Relaxed structures: Pnma Cr3C(011) on Pnma LaBO3(100)

1 cell of Cr3C(011) on 1 of LaBO3(100), with [100] along [010]; the film is strained by +3.8% and −1.5% in the plane and −1.1% along its normal. The learned potential PET-MAD placed the film on the substrate, for up to three pairs of terminations. DFT then relaxed up to 6 Å on each side of the interface, with the rest of the substrate held and the rest of the film rigid, and the same atoms of each slab alone.

The interface (14 B, 16 C, 48 Cr, 14 La and 42 O atoms), relaxed in r2SCAN+rVV10:
134
Lattice="5.1083 0 0 0 8.2355 0 0 0 48" pbc="T T F"
O 1.281 0.693 6.984
B 1.278 2.047 6.955
O 0.103 2.777 7.073
O 2.453 2.778 7.081
La 3.827 0.894 7.789
La 1.278 4.703 7.947
B 3.833 6.138 8.747
O 2.645 6.813 8.682
O 5.024 6.809 8.685
O 3.832 4.757 8.753
O 0.087 1.466 9.811
O 2.465 1.466 9.816
B 1.276 2.144 9.783
O 1.278 3.523 9.914
La 1.278 7.559 10.622
La 3.831 3.436 10.792
O 3.833 7.643 11.592
O 2.646 5.583 11.656
O 5.015 5.58 11.656
B 3.831 6.281 11.678
O 1.277 0.598 12.748
B 1.277 1.966 12.663
O 0.091 2.663 12.686
O 2.463 2.663 12.686
La 1.277 4.814 13.587
La 3.831 0.696 13.666
O 3.831 4.716 14.506
B 3.831 6.084 14.591
O 2.645 6.781 14.567
O 5.018 6.781 14.567
O 0.091 1.454 15.589
O 2.463 1.454 15.589
B 1.277 2.151 15.566
O 1.277 3.519 15.651
La 1.277 7.539 16.49
La 3.831 3.421 16.569
O 3.831 7.637 17.409
O 2.645 5.572 17.47
O 5.018 5.572 17.47
B 3.831 6.269 17.494
B 1.277 1.966 18.469
O 0.091 2.663 18.492
O 2.463 2.663 18.492
O 1.277 0.598 18.554
La 1.277 4.814 19.393
La 3.831 0.696 19.472
O 3.831 4.716 20.312
B 3.831 6.084 20.397
O 2.645 6.781 20.373
O 5.018 6.781 20.373
O 0.097 1.461 21.417
O 2.468 1.452 21.39
B 1.286 2.15 21.384
O 1.29 3.516 21.472
La 1.278 7.543 22.308
La 3.834 3.415 22.368
O 5.041 5.553 23.154
O 3.839 7.632 23.189
B 3.875 6.27 23.308
O 2.693 5.564 23.378
B 1.235 1.978 24.34
O 2.431 2.656 24.286
O 1.222 0.613 24.381
O 0.054 2.697 24.415
La 1.278 4.79 25.147
La 3.761 0.677 25.3
O 4.779 6.531 25.725
O 2.478 6.876 26.271
B 3.674 6.097 26.503
O 3.505 4.643 26.679
Cr 0.684 7.04 27.415
Cr 4.822 3.218 27.58
C 4.73 0.401 27.76
C 0.882 4.869 27.876
Cr 2.418 3.58 28.091
Cr 3.058 7.565 28.138
Cr 1.265 1.294 28.412
Cr 4.154 5.379 28.538
Cr 3.877 1.714 28.951
Cr 1.544 5.902 29.379
Cr 0.547 3.597 29.604
Cr 4.961 7.745 29.625
C 2.148 2.305 29.905
C 3.386 6.53 30.008
Cr 2.372 0.066 30.294
Cr 3.112 4.076 30.325
Cr 0.572 1.533 30.999
Cr 4.887 5.643 31.085
C 4.699 3.292 31.388
C 0.847 7.404 31.35
Cr 3.122 2.01 31.688
Cr 2.417 6.139 31.753
Cr 1.342 3.945 32.174
Cr 4.179 8.059 32.157
Cr 1.61 0.281 32.867
Cr 3.901 4.398 32.869
Cr 4.944 2.17 33.284
Cr 0.567 6.288 33.285
C 3.38 0.908 33.665
C 2.131 5.027 33.666
Cr 2.36 2.668 33.954
Cr 3.15 6.792 33.955
Cr 4.919 0.062 34.715
Cr 0.595 4.175 34.714
C 0.827 1.821 35.005
C 4.686 5.938 35.005
Cr 2.389 0.563 35.385
Cr 3.123 4.68 35.383
Cr 4.164 2.451 35.803
Cr 1.349 6.568 35.801
Cr 1.629 2.911 36.501
Cr 3.88 7.029 36.501
Cr 0.548 0.716 36.943
Cr 4.962 4.835 36.946
C 3.374 3.558 37.279
C 2.135 7.675 37.284
Cr 3.128 1.219 37.639
Cr 2.382 5.333 37.637
Cr 4.937 2.769 38.354
Cr 0.577 6.874 38.358
C 4.688 0.404 38.685
C 0.819 4.534 38.692
Cr 2.431 3.274 39.055
Cr 3.081 7.385 39.054
Cr 1.318 1.039 39.552
Cr 4.193 5.163 39.578
Cr 3.852 1.49 40.161
Cr 1.654 5.61 40.17
Cr 0.542 3.302 40.505
Cr 4.95 7.443 40.515
C 2.186 2.221 40.886
C 3.319 6.352 40.896
Cr 3.193 3.926 41.09
Cr 2.289 8.046 41.088

The strained slab of Pnma Cr3C(011) alone (16 C and 48 Cr atoms), relaxed in r2SCAN+rVV10:
64
Lattice="5.1083 0 0 0 8.2355 0 0 0 26.88" pbc="T T F"
Cr 4.913 3.009 6.668
Cr 0.648 7.127 6.668
C 4.762 0.572 6.865
C 0.799 4.69 6.864
Cr 2.428 3.581 7.256
Cr 3.132 7.699 7.256
Cr 1.346 1.289 7.598
Cr 4.215 5.407 7.599
Cr 3.919 1.741 8.215
Cr 1.642 5.859 8.215
Cr 0.537 3.619 8.702
Cr 5.024 7.736 8.702
C 2.16 2.366 9.083
C 3.401 6.483 9.084
Cr 2.421 0.012 9.421
Cr 3.141 4.13 9.421
Cr 0.611 1.532 10.134
Cr 4.95 5.65 10.135
C 4.71 3.296 10.482
C 0.852 7.413 10.482
Cr 3.141 2.015 10.82
Cr 2.421 6.133 10.821
Cr 1.363 3.935 11.276
Cr 4.199 8.052 11.276
Cr 1.635 0.288 11.973
Cr 3.926 4.406 11.974
Cr 4.969 2.178 12.389
Cr 0.592 6.296 12.39
C 3.405 0.915 12.771
C 2.156 5.035 12.771
Cr 2.385 2.675 13.06
Cr 3.175 6.799 13.06
Cr 4.944 0.069 13.82
Cr 0.62 4.183 13.82
C 0.852 1.829 14.11
C 4.711 5.945 14.11
Cr 2.414 0.57 14.49
Cr 3.148 4.688 14.489
Cr 4.189 2.458 14.909
Cr 1.374 6.576 14.907
Cr 1.654 2.918 15.606
Cr 3.906 7.037 15.606
Cr 0.573 0.724 16.049
Cr 4.987 4.843 16.052
C 3.4 3.565 16.385
C 2.161 7.682 16.39
Cr 3.153 1.227 16.744
Cr 2.407 5.34 16.743
Cr 4.962 2.776 17.46
Cr 0.602 6.881 17.463
C 4.714 0.412 17.791
C 0.845 4.542 17.797
Cr 2.457 3.282 18.161
Cr 3.106 7.393 18.16
Cr 1.343 1.047 18.658
Cr 4.218 5.17 18.684
Cr 3.878 1.498 19.266
Cr 1.679 5.617 19.275
Cr 0.568 3.31 19.611
Cr 4.975 7.451 19.62
C 2.211 2.229 19.991
C 3.344 6.36 20.002
Cr 3.218 3.933 20.196
Cr 2.314 8.054 20.193

The interface (14 B, 16 C, 48 Cr, 14 La and 42 O atoms), relaxed in r2SCAN+rVV10:
134
Lattice="5.1083 0 0 0 8.2355 0 0 0 48" pbc="T T F"
O 1.281 0.693 7.101
B 1.278 2.047 7.072
O 0.103 2.777 7.19
O 2.453 2.778 7.198
La 3.827 0.894 7.906
La 1.278 4.703 8.064
O 2.645 6.813 8.799
O 5.024 6.809 8.802
O 3.832 4.757 8.87
B 3.833 6.138 8.864
O 0.087 1.466 9.928
O 2.465 1.466 9.933
B 1.276 2.144 9.9
O 1.278 3.523 10.031
La 1.278 7.559 10.739
La 3.831 3.436 10.91
O 3.833 7.643 11.709
O 2.646 5.583 11.773
O 5.015 5.58 11.773
B 3.831 6.281 11.795
B 1.277 1.966 12.78
O 0.091 2.663 12.803
O 2.463 2.663 12.803
O 1.277 0.598 12.865
La 1.277 4.814 13.704
La 3.831 0.696 13.784
O 3.831 4.716 14.623
B 3.831 6.084 14.708
O 2.645 6.781 14.685
O 5.018 6.781 14.685
O 0.091 1.454 15.707
O 2.463 1.454 15.707
B 1.277 2.151 15.683
O 1.277 3.519 15.768
La 1.277 7.539 16.608
La 3.831 3.421 16.687
O 3.831 7.637 17.526
O 2.645 5.572 17.588
O 5.018 5.572 17.588
B 3.831 6.269 17.611
B 1.277 1.966 18.586
O 0.091 2.663 18.609
O 2.463 2.663 18.609
O 1.277 0.598 18.671
La 1.277 4.814 19.511
La 3.831 0.696 19.59
O 3.831 4.716 20.429
B 3.831 6.084 20.514
O 2.645 6.781 20.491
O 5.018 6.781 20.491
O 2.456 1.437 21.521
O 0.087 1.451 21.51
B 1.275 2.139 21.493
O 1.284 3.506 21.573
La 1.282 7.521 22.433
La 3.825 3.412 22.477
O 5.007 5.542 23.364
O 2.634 5.592 23.427
B 3.835 6.265 23.445
O 3.861 7.633 23.381
O 0.127 2.567 24.349
B 1.328 1.891 24.405
O 2.49 2.61 24.39
O 1.335 0.533 24.556
La 1.213 4.698 25.281
La 3.937 0.748 25.436
O 3.75 4.616 25.936
O 4.784 6.742 26.074
B 3.648 5.959 26.376
O 2.371 6.577 26.452
Cr 4.103 3.989 27.7
Cr 1.722 0.185 27.831
Cr 0.836 2.521 27.995
Cr 5.01 6.735 27.993
C 3.597 8.171 28.315
C 2.215 3.895 28.363
Cr 3.224 2.055 28.546
Cr 2.644 6.222 28.485
Cr 0.716 4.821 29.198
Cr 5.097 0.672 29.272
C 4.784 3.048 29.603
C 1.036 7.116 29.571
Cr 2.567 0.157 30.049
Cr 3.254 4.332 30.028
Cr 1.463 2.44 30.43
Cr 4.362 6.507 30.424
Cr 4.024 1.97 31.108
Cr 1.811 6.063 31.09
Cr 0.039 4.184 31.544
Cr 0.718 0.046 31.554
C 2.285 1.329 31.928
C 3.556 5.444 31.935
Cr 2.563 3.68 32.252
Cr 3.297 7.796 32.262
Cr 0.762 2.169 32.995
Cr 5.086 6.282 32.995
C 4.853 0.406 33.285
C 0.994 4.522 33.285
Cr 3.29 1.664 33.664
Cr 2.556 5.781 33.665
Cr 4.331 3.893 34.084
Cr 1.516 8.011 34.082
Cr 1.777 3.451 34.799
Cr 4.068 7.569 34.8
Cr 0.002 1.562 35.215
Cr 0.734 5.679 35.216
C 3.547 2.824 35.597
C 2.298 6.94 35.597
Cr 2.527 1.063 35.886
Cr 3.317 5.176 35.886
Cr 0.004 3.661 36.591
Cr 0.732 7.78 36.59
C 1 1.9 36.948
C 4.845 6.016 36.95
Cr 2.591 3.165 37.331
Cr 3.252 7.28 37.332
Cr 4.371 1.253 37.766
Cr 1.473 5.37 37.764
Cr 1.814 0.792 38.452
Cr 4.032 4.907 38.458
Cr 0.74 3.044 38.83
Cr 5.102 7.166 38.828
C 3.584 0.255 39.353
C 2.257 4.375 39.352
Cr 3.3 2.525 39.633
Cr 2.539 6.644 39.632
Cr 0.11 1.188 40.329
Cr 0.625 5.315 40.329
C 4.837 3.367 40.543
C 0.999 7.47 40.553
Cr 2.353 0.651 40.873
Cr 3.476 4.769 40.879
Cr 1.615 3.08 41.008
Cr 4.222 7.189 41.01

The strained slab of Pnma Cr3C(011) alone (16 C and 48 Cr atoms), relaxed in r2SCAN+rVV10:
64
Lattice="5.1083 0 0 0 8.2355 0 0 0 26.88" pbc="T T F"
Cr 1.649 0.136 6.86
Cr 4.181 4.252 6.86
Cr 0.927 2.562 7.017
Cr 4.901 6.681 7.018
C 2.284 4.038 7.188
C 3.545 8.158 7.188
Cr 3.188 2.038 7.516
Cr 2.642 6.156 7.516
Cr 5.04 0.68 8.256
Cr 0.79 4.798 8.255
C 4.816 2.984 8.54
C 1.014 7.103 8.541
Cr 2.547 0.159 9.023
Cr 3.283 4.277 9.022
Cr 1.461 2.377 9.431
Cr 4.37 6.495 9.432
Cr 4.018 1.964 10.088
Cr 1.813 6.082 10.088
Cr 0.705 0.033 10.548
Cr 0.017 4.15 10.547
C 2.286 1.304 10.933
C 3.544 5.421 10.934
Cr 2.539 3.661 11.249
Cr 3.292 7.779 11.25
Cr 0.754 2.146 11.994
Cr 5.078 6.26 11.994
C 4.845 0.384 12.284
C 0.985 4.5 12.284
Cr 3.282 1.641 12.663
Cr 2.548 5.758 12.664
Cr 4.323 3.87 13.083
Cr 1.507 7.989 13.081
Cr 1.769 3.428 13.798
Cr 4.06 7.546 13.799
Cr 5.102 1.539 14.214
Cr 0.726 5.656 14.215
C 3.539 2.801 14.595
C 2.29 6.918 14.596
Cr 2.519 1.041 14.885
Cr 3.309 5.153 14.885
Cr 5.104 3.639 15.59
Cr 0.724 7.758 15.589
C 0.992 1.878 15.947
C 4.837 5.994 15.949
Cr 2.583 3.142 16.33
Cr 3.244 7.257 16.331
Cr 4.363 1.23 16.764
Cr 1.465 5.347 16.763
Cr 1.806 0.77 17.451
Cr 4.024 4.885 17.457
Cr 0.732 3.022 17.829
Cr 5.094 7.144 17.826
C 3.576 0.233 18.352
C 2.248 4.353 18.351
Cr 3.292 2.502 18.632
Cr 2.531 6.622 18.63
Cr 0.101 1.165 19.328
Cr 0.617 5.292 19.328
C 4.829 3.344 19.542
C 0.991 7.447 19.552
Cr 2.344 0.629 19.871
Cr 3.468 4.747 19.878
Cr 1.607 3.058 20.006
Cr 4.213 7.167 20.009
